Relaxed structures: Fm-3m PbSe(111) on P63mc ZnS(0001)A [4H polytype]

6 cells of PbSe(111) on 8 of ZnS(0001)A, with [11-2] along [11-20]; the film is strained by +0.9% and +0.9% in the plane and −1.1% along its normal. The learned potential PET-MAD placed the film on the substrate, for up to three pairs of terminations. DFT then relaxed up to 6 Å on each side of the interface, with the rest of the substrate held and the rest of the film rigid, and the same atoms of each slab alone.

The interface (42 Pb, 64 S, 42 Se and 64 Zn atoms), relaxed in r2SCAN+rVV10:
212
Lattice="7.5918 0 0 0 13.1494 0 0 0 64" pbc="T T F"
S 3.794 2.159 7.031
S 1.863 5.505 7.034
S 5.728 5.505 7.034
S 7.59 8.734 7.031
S 1.932 12.08 7.034
S 5.659 12.079 7.034
Zn 3.795 0.009 7.911
Zn 0 6.583 7.911
Zn 2.279 3.515 7.967
Zn 5.309 3.516 7.965
Zn 3.794 6.139 7.966
Zn 1.513 10.09 7.965
Zn 6.075 10.09 7.967
Zn 7.59 12.714 7.966
S 7.59 0.02 10.23
S 1.881 3.282 10.229
S 5.705 3.282 10.229
S 3.794 6.595 10.23
S 1.91 9.857 10.229
S 5.677 9.857 10.229
S 3.795 0.003 10.257
S 7.591 6.578 10.257
Zn 1.915 1.089 11.015
Zn 5.675 1.089 11.014
Zn 3.793 4.386 11.026
Zn 7.59 4.406 11.014
Zn 1.879 7.664 11.014
Zn 5.71 7.664 11.015
Zn 3.794 10.981 11.014
Zn 7.589 10.961 11.026
S 1.898 1.096 13.347
S 5.694 1.096 13.347
S 0 4.383 13.347
S 3.796 4.383 13.347
S 1.898 7.671 13.347
S 5.694 7.671 13.347
S 0 10.958 13.347
S 3.796 10.958 13.347
Zn 0 0 14.126
Zn 3.796 0 14.126
Zn 1.898 3.287 14.126
Zn 5.694 3.287 14.126
Zn 0 6.575 14.126
Zn 3.796 6.575 14.126
Zn 1.898 9.862 14.126
Zn 5.694 9.862 14.126
S 0 0 16.449
S 3.796 0 16.449
S 1.898 3.287 16.449
S 5.694 3.287 16.449
S 0 6.575 16.449
S 3.796 6.575 16.449
S 1.898 9.862 16.449
S 5.694 9.862 16.449
Zn 0 2.192 17.229
Zn 3.796 2.192 17.229
Zn 1.898 5.479 17.229
Zn 5.694 5.479 17.229
Zn 0 8.766 17.229
Zn 3.796 8.766 17.229
Zn 1.898 12.054 17.229
Zn 5.694 12.054 17.229
S 0 2.192 19.559
S 3.796 2.192 19.559
S 1.898 5.479 19.559
S 5.694 5.479 19.559
S 0 8.766 19.559
S 3.796 8.766 19.559
S 1.898 12.054 19.559
S 5.694 12.054 19.559
Zn 0 0 20.339
Zn 3.796 0 20.339
Zn 1.898 3.287 20.339
Zn 5.694 3.287 20.339
Zn 0 6.575 20.339
Zn 3.796 6.575 20.339
Zn 1.898 9.862 20.339
Zn 5.694 9.862 20.339
S 0 0 22.662
S 3.796 0 22.662
S 1.898 3.287 22.662
S 5.694 3.287 22.662
S 0 6.575 22.662
S 3.796 6.575 22.662
S 1.898 9.862 22.662
S 5.694 9.862 22.662
Zn 1.898 1.096 23.441
Zn 5.694 1.096 23.441
Zn 0 4.383 23.441
Zn 3.796 4.383 23.441
Zn 1.898 7.671 23.441
Zn 5.694 7.671 23.441
Zn 0 10.958 23.441
Zn 3.796 10.958 23.441
S 1.899 1.087 25.76
S 5.717 1.155 25.764
S 3.835 4.354 25.802
S 7.543 4.379 25.817
S 1.886 7.707 25.803
S 5.696 7.655 25.751
S 3.782 10.917 25.752
S 7.59 10.963 25.759
Zn 3.838 13.13 26.413
Zn 7.577 0.006 26.526
Zn 1.887 3.289 26.492
Zn 3.792 6.569 26.488
Zn 5.702 9.851 26.502
Zn 7.584 6.588 26.558
Zn 1.872 9.913 26.662
Zn 5.694 3.262 26.807
S 3.921 13.101 28.691
S 1.917 3.308 28.817
S 3.819 6.607 28.831
S 5.72 9.714 28.807
S 7.546 13.112 28.842
S 7.56 6.647 28.931
S 1.859 10.049 28.988
Zn 1.885 5.508 29.11
S 5.728 3.167 29.231
Zn 5.703 11.901 29.364
Zn 5.683 5.425 29.6
Zn 3.711 8.839 29.662
Zn 3.674 2.019 29.809
Zn 1.984 12.373 29.753
Zn 0.066 8.865 29.907
Zn 0.388 1.955 29.993
S 2.183 1.007 31.314
S 3.674 8.771 31.895
Pb 5.476 6.829 32.151
Pb 5.405 10.821 32.175
Se 7.451 8.836 32.303
Pb 7.024 2.123 32.947
Se 0.686 4.268 34.222
Se 4.596 2.165 34.339
Se 0.583 13.132 34.342
Se 4.601 6.488 34.622
Se 4.552 10.994 34.675
Pb 1.97 2.151 35.93
Pb 5.87 4.236 36.019
Pb 5.819 0.087 36.082
Pb 5.739 8.739 36.142
Pb 1.933 6.358 36.16
Pb 1.898 11.109 36.168
Se 3.206 4.422 37.802
Se 3.349 8.715 37.763
Se 3.161 13.033 37.837
Se 7.125 6.542 37.941
Se 7.139 2.173 37.975
Se 7.096 10.924 37.964
Pb 4.544 2.159 39.633
Pb 0.748 4.35 39.633
Pb 4.544 6.542 39.633
Pb 0.748 8.733 39.633
Pb 4.544 10.925 39.633
Pb 0.748 13.117 39.633
Se 2.014 2.159 41.388
Se 5.809 4.35 41.388
Se 2.014 6.542 41.388
Se 5.809 8.733 41.388
Se 2.014 10.925 41.388
Se 5.809 13.117 41.388
Pb 7.075 2.159 43.143
Pb 3.279 4.35 43.143
Pb 7.075 6.542 43.143
Pb 3.279 8.733 43.143
Pb 7.075 10.925 43.143
Pb 3.279 13.117 43.143
Se 4.544 2.159 44.898
Se 0.748 4.35 44.898
Se 4.544 6.542 44.898
Se 0.748 8.733 44.898
Se 4.544 10.925 44.898
Se 0.748 13.117 44.898
Pb 2.014 2.159 46.653
Pb 5.809 4.35 46.653
Pb 2.014 6.542 46.653
Pb 5.809 8.733 46.653
Pb 2.014 10.925 46.653
Pb 5.809 13.117 46.653
Se 7.075 2.159 48.408
Se 3.279 4.35 48.408
Se 7.075 6.542 48.408
Se 3.279 8.733 48.408
Se 7.075 10.925 48.408
Se 3.279 13.117 48.408
Pb 4.544 2.159 50.163
Pb 0.748 4.35 50.163
Pb 4.544 6.542 50.163
Pb 0.748 8.733 50.163
Pb 4.544 10.925 50.163
Pb 0.748 13.117 50.163
Se 5.739 4.349 51.883
Se 5.739 8.732 51.883
Se 5.739 13.116 51.883
Se 2.084 2.157 51.954
Se 2.084 6.54 51.954
Se 2.084 10.923 51.954
Pb 3.295 4.35 53.63
Pb 3.295 8.733 53.63
Pb 3.295 13.116 53.63
Pb 7.134 2.158 53.742
Pb 7.134 6.541 53.742
Pb 7.134 10.924 53.742
Se 0.657 4.35 55.4
Se 0.657 8.733 55.4
Se 0.657 13.117 55.4
Se 4.678 2.157 55.54
Se 4.678 6.54 55.54
Se 4.678 10.923 55.54
Pb 5.951 4.35 56.903
Pb 5.951 8.733 56.903
Pb 5.951 13.116 56.903

The strained slab of Fm-3m PbSe(111) alone (42 Pb and 42 Se atoms), relaxed in r2SCAN+rVV10:
84
Lattice="7.5918 0 0 0 13.1494 0 0 0 38.4" pbc="T T F"
Pb 6.959 2.166 7.262
Pb 6.959 6.548 7.267
Pb 6.96 10.932 7.267
Se 0.68 4.356 8.584
Se 0.68 8.74 8.585
Se 0.679 13.125 8.584
Se 4.619 2.165 8.694
Se 4.617 6.548 8.694
Se 4.617 10.931 8.694
Pb 5.742 4.357 10.347
Pb 5.742 8.74 10.347
Pb 5.741 13.122 10.347
Pb 1.996 2.164 10.502
Pb 1.994 6.547 10.502
Pb 1.994 10.931 10.502
Se 3.239 4.355 12.149
Se 3.239 8.738 12.149
Se 3.239 13.121 12.149
Se 7.142 2.162 12.211
Se 7.142 6.546 12.212
Se 7.142 10.929 12.212
Pb 4.549 2.161 13.939
Pb 0.753 4.353 13.939
Pb 4.549 6.544 13.939
Pb 0.753 8.736 13.939
Pb 4.549 10.927 13.939
Pb 0.753 13.119 13.939
Se 2.018 2.161 15.694
Se 5.814 4.353 15.694
Se 2.018 6.544 15.694
Se 5.814 8.736 15.694
Se 2.018 10.927 15.694
Se 5.814 13.119 15.694
Pb 7.08 2.161 17.449
Pb 3.284 4.353 17.449
Pb 7.08 6.544 17.449
Pb 3.284 8.736 17.449
Pb 7.08 10.927 17.449
Pb 3.284 13.119 17.449
Se 4.549 2.161 19.204
Se 0.753 4.353 19.204
Se 4.549 6.544 19.204
Se 0.753 8.736 19.204
Se 4.549 10.927 19.204
Se 0.753 13.119 19.204
Pb 2.018 2.161 20.959
Pb 5.814 4.353 20.959
Pb 2.018 6.544 20.959
Pb 5.814 8.736 20.959
Pb 2.018 10.927 20.959
Pb 5.814 13.119 20.959
Se 7.08 2.161 22.714
Se 3.284 4.353 22.714
Se 7.08 6.544 22.714
Se 3.284 8.736 22.714
Se 7.08 10.927 22.714
Se 3.284 13.119 22.714
Pb 4.549 2.161 24.469
Pb 0.753 4.353 24.469
Pb 4.549 6.544 24.469
Pb 0.753 8.736 24.469
Pb 4.549 10.927 24.469
Pb 0.753 13.119 24.469
Se 5.744 4.352 26.189
Se 5.744 8.735 26.189
Se 5.744 13.118 26.189
Se 2.089 2.159 26.26
Se 2.089 6.543 26.26
Se 2.089 10.926 26.26
Pb 3.3 4.352 27.936
Pb 3.3 8.735 27.936
Pb 3.3 13.118 27.936
Pb 7.139 2.16 28.048
Pb 7.139 6.543 28.048
Pb 7.139 10.926 28.048
Se 0.662 4.353 29.706
Se 0.662 8.736 29.706
Se 0.662 13.119 29.706
Se 4.683 2.159 29.846
Se 4.683 6.543 29.846
Se 4.683 10.926 29.846
Pb 5.956 4.353 31.21
Pb 5.956 8.736 31.21
Pb 5.956 13.119 31.21

The interface (42 Pb, 64 S, 42 Se and 64 Zn atoms), relaxed in r2SCAN+rVV10:
212
Lattice="7.5918 0 0 0 13.1494 0 0 0 64" pbc="T T F"
S 5.692 3.336 7.005
S 3.828 6.56 7.003
S 7.553 6.561 7.005
S 1.896 9.91 7.005
S 0.032 13.134 7.003
S 3.757 13.135 7.005
Zn 4.178 1.977 7.934
Zn 7.207 1.977 7.934
Zn 5.691 5.486 7.892
Zn 1.894 5.923 7.936
Zn 0.382 8.552 7.934
Zn 3.412 8.552 7.934
Zn 1.895 12.061 7.892
Zn 5.69 12.497 7.936
S 0.001 2.197 10.205
S 3.793 2.196 10.206
S 1.897 5.48 10.207
S 5.693 5.483 10.246
S 3.797 8.771 10.205
S 7.589 8.77 10.206
S 1.897 12.057 10.246
S 5.693 12.055 10.207
Zn 1.897 3.291 10.983
Zn 5.693 3.304 10.998
Zn 3.807 6.572 10.998
Zn 7.579 6.571 10.998
Zn 1.897 9.879 10.998
Zn 5.693 9.865 10.983
Zn 0.011 13.147 10.998
Zn 3.783 13.146 10.998
S 0 0 13.322
S 3.796 0 13.322
S 1.898 3.287 13.322
S 5.694 3.287 13.322
S 0 6.575 13.322
S 3.796 6.575 13.322
S 1.898 9.862 13.322
S 5.694 9.862 13.322
Zn 1.898 1.096 14.101
Zn 5.694 1.096 14.101
Zn 0 4.383 14.101
Zn 3.796 4.383 14.101
Zn 1.898 7.671 14.101
Zn 5.694 7.671 14.101
Zn 0 10.958 14.101
Zn 3.796 10.958 14.101
S 1.898 1.096 16.431
S 5.694 1.096 16.431
S 0 4.383 16.431
S 3.796 4.383 16.431
S 1.898 7.671 16.431
S 5.694 7.671 16.431
S 0 10.958 16.431
S 3.796 10.958 16.431
Zn 0 0 17.211
Zn 3.796 0 17.211
Zn 1.898 3.287 17.211
Zn 5.694 3.287 17.211
Zn 0 6.575 17.211
Zn 3.796 6.575 17.211
Zn 1.898 9.862 17.211
Zn 5.694 9.862 17.211
S 0 0 19.534
S 3.796 0 19.534
S 1.898 3.287 19.534
S 5.694 3.287 19.534
S 0 6.575 19.534
S 3.796 6.575 19.534
S 1.898 9.862 19.534
S 5.694 9.862 19.534
Zn 0 2.192 20.313
Zn 3.796 2.192 20.313
Zn 1.898 5.479 20.313
Zn 5.694 5.479 20.313
Zn 0 8.766 20.313
Zn 3.796 8.766 20.313
Zn 1.898 12.054 20.313
Zn 5.694 12.054 20.313
S 0 2.192 22.644
S 3.796 2.192 22.644
S 1.898 5.479 22.644
S 5.694 5.479 22.644
S 0 8.766 22.644
S 3.796 8.766 22.644
S 1.898 12.054 22.644
S 5.694 12.054 22.644
Zn 0 0 23.423
Zn 3.796 0 23.423
Zn 1.898 3.287 23.423
Zn 5.694 3.287 23.423
Zn 0 6.575 23.423
Zn 3.796 6.575 23.423
Zn 1.898 9.862 23.423
Zn 5.694 9.862 23.423
S 3.785 0.003 25.731
S 0.025 13.109 25.71
S 1.847 3.299 25.772
S 5.728 3.31 25.762
S 0.004 6.509 25.796
S 3.776 6.58 25.753
S 1.926 9.863 25.751
S 5.647 9.881 25.757
Zn 5.717 1.081 26.401
Zn 1.891 1.1 26.501
Zn 3.783 4.348 26.472
Zn 1.858 7.69 26.536
Zn 5.714 7.677 26.464
Zn 0.001 10.912 26.489
Zn 3.768 11.009 26.652
Zn 7.585 4.337 26.8
S 5.803 1.041 28.686
S 1.837 1.046 28.82
S 3.803 4.39 28.797
S 5.711 7.695 28.81
S 0.011 10.796 28.806
S 1.851 7.734 28.912
S 3.74 11.136 28.985
Zn 3.773 6.598 29.057
S 0.024 4.25 29.229
Zn 7.588 12.984 29.343
Zn 7.569 6.513 29.602
Zn 3.862 0.312 29.749
Zn 5.591 9.918 29.66
Zn 5.552 3.106 29.807
Zn 1.95 9.94 29.907
Zn 2.259 3.044 29.964
S 4.043 2.103 31.304
S 5.549 9.819 31.89
Pb 7.346 7.88 32.134
Pb 7.291 11.868 32.198
Se 1.739 9.877 32.301
Pb 1.279 3.062 32.952
Se 2.545 5.196 34.237
Se 2.434 0.909 34.328
Se 6.447 3.092 34.36
Se 6.466 7.44 34.587
Se 6.41 11.937 34.696
Pb 3.826 3.083 35.933
Pb 0.132 5.177 36.015
Pb 0.086 1.02 36.096
Pb 0.001 9.67 36.147
Pb 3.795 7.295 36.167
Pb 3.752 12.048 36.167
Se 5.018 0.817 37.844
Se 5.063 5.356 37.805
Se 5.205 9.647 37.768
Se 1.394 7.479 37.94
Se 1.4 3.12 37.98
Se 1.363 11.858 37.972
Pb 2.605 0.904 39.637
Pb 6.401 3.095 39.637
Pb 2.605 5.287 39.637
Pb 6.401 7.478 39.637
Pb 2.605 9.67 39.637
Pb 6.401 11.862 39.637
Se 0.074 0.904 41.392
Se 3.87 3.095 41.392
Se 0.074 5.287 41.392
Se 3.87 7.478 41.392
Se 0.074 9.67 41.392
Se 3.87 11.862 41.392
Pb 5.136 0.904 43.147
Pb 1.34 3.095 43.147
Pb 5.136 5.287 43.147
Pb 1.34 7.478 43.147
Pb 5.136 9.67 43.147
Pb 1.34 11.862 43.147
Se 2.605 0.904 44.902
Se 6.401 3.095 44.902
Se 2.605 5.287 44.902
Se 6.401 7.478 44.902
Se 2.605 9.67 44.902
Se 6.401 11.862 44.902
Pb 0.074 0.904 46.657
Pb 3.87 3.095 46.657
Pb 0.074 5.287 46.657
Pb 3.87 7.478 46.657
Pb 0.074 9.67 46.657
Pb 3.87 11.862 46.657
Se 5.136 0.904 48.412
Se 1.34 3.095 48.412
Se 5.136 5.287 48.412
Se 1.34 7.478 48.412
Se 5.136 9.67 48.412
Se 1.34 11.862 48.412
Pb 2.605 0.904 50.167
Pb 6.401 3.095 50.167
Pb 2.605 5.287 50.167
Pb 6.401 7.478 50.167
Pb 2.605 9.67 50.167
Pb 6.401 11.862 50.167
Se 0.004 0.903 51.888
Se 0.004 5.286 51.888
Se 0.004 9.669 51.888
Se 3.941 3.094 51.958
Se 3.941 7.477 51.958
Se 3.941 11.86 51.958
Pb 5.152 0.903 53.635
Pb 5.152 5.286 53.635
Pb 5.152 9.669 53.635
Pb 1.399 3.094 53.746
Pb 1.399 7.477 53.746
Pb 1.399 11.861 53.746
Se 2.514 0.904 55.404
Se 2.514 5.287 55.404
Se 2.514 9.67 55.404
Se 6.535 3.094 55.544
Se 6.535 7.477 55.544
Se 6.535 11.86 55.544
Pb 0.216 0.904 56.908
Pb 0.216 5.287 56.908
Pb 0.216 9.67 56.908
